Relaxed surfaces of Mg6SeS5 (C2/m)

Miller indices refer to the conventional cell with roughly a = 6.5 Å, b = 11.2 Å, c = 6.5 Å, beta = 109.5°. A slab's termination, or an adsorbate's site, needn't be the most stable one. Unless it was free, the lattice is the bulk crystal's, which may come from another functional.

A (131) slab (24 Mg, 20 S and 4 Se atoms), relaxed in r2SCAN:
48
Lattice="8.3004 0 0 -3.3173 9.9608 0 0 0 22.2978" pbc="T T F"
Se 0.011 8.3 6.988
S 8.292 0.005 7.162
S 4.971 1.676 7.159
S 1.67 3.322 7.161
S 6.637 4.966 7.161
S 3.338 6.622 7.161
Mg 7.453 2.491 7.31
Mg 5.769 7.445 7.338
Mg 2.472 0.882 7.356
Mg 4.175 4.14 7.367
Mg 0.837 5.75 7.355
Mg 2.545 9.168 7.355
Mg 3.312 6.639 9.715
Mg 4.933 1.638 9.761
Mg 1.713 3.343 9.786
Mg -1.672 5.028 9.766
Mg 0.019 8.298 9.77
Mg 4.997 9.908 9.776
S 2.496 0.817 9.871
Se -0.824 2.487 9.901
S 4.152 4.145 9.875
S 0.825 5.818 9.859
S -2.471 7.476 9.856
S 2.487 9.129 9.861
S 4.969 1.652 12.442
S 1.673 3.309 12.439
S -1.653 4.982 12.422
Se 3.323 6.641 12.397
S 0.003 8.311 12.427
S -3.306 9.96 12.437
Mg 2.479 0.83 12.528
Mg 4.171 4.1 12.532
Mg 0.785 5.785 12.511
Mg -2.435 7.49 12.537
Mg 2.484 9.18 12.522
Mg -0.814 2.488 12.583
Mg 1.662 3.378 14.943
Mg 6.623 4.987 14.931
Mg 0.026 8.245 14.942
Mg 4.937 9.921 14.943
Mg 5.03 1.683 14.96
Mg 3.346 6.637 14.988
S 7.461 2.506 15.137
S 4.161 4.161 15.137
S 0.828 5.805 15.137
S -2.473 7.452 15.139
S 2.506 9.123 15.136
Se 2.487 0.828 15.31

A (10-1) slab (24 Mg, 20 S and 4 Se atoms), relaxed in r2SCAN:
48
Lattice="7.424 0 0 0 11.1385 0 0 0 22.3043" pbc="T T F"
Se 5.561 5.569 6.995
S 1.847 1.847 7.163
S 5.573 1.841 7.161
S 1.855 5.569 7.169
S 1.847 9.292 7.163
S 5.573 9.298 7.161
Mg 3.73 0 7.313
Mg 0.031 3.678 7.342
Mg 0.031 7.461 7.342
Mg 7.404 0 7.386
Mg 3.677 3.665 7.358
Mg 3.677 7.474 7.358
Mg 1.868 5.569 9.711
Mg 1.817 1.892 9.791
Mg 5.601 1.89 9.763
Mg 5.553 5.569 9.776
Mg 1.817 9.247 9.791
Mg 5.601 9.249 9.763
Se 3.707 0 9.906
S 7.423 0 9.892
S 3.719 3.711 9.863
S 7.413 3.717 9.86
S 3.719 7.428 9.863
S 7.413 7.422 9.86
S 1.844 1.858 12.442
S 5.574 1.853 12.445
Se 1.856 5.569 12.399
S 5.564 5.569 12.412
S 1.844 9.28 12.442
S 5.574 9.286 12.445
Mg 0.01 0 12.529
Mg 3.746 3.677 12.514
Mg 7.387 3.68 12.541
Mg 3.746 7.461 12.514
Mg 7.387 7.459 12.541
Mg 3.695 0 12.593
Mg 1.886 1.904 14.946
Mg 5.584 5.569 14.918
Mg 1.886 9.234 14.946
Mg 5.532 1.892 14.962
Mg 1.833 5.569 14.991
Mg 5.532 9.247 14.962
S 3.708 0 15.135
S 3.717 3.722 15.141
S 7.414 3.729 15.143
S 3.717 7.416 15.141
S 7.414 7.41 15.143
Se 0.002 0 15.31
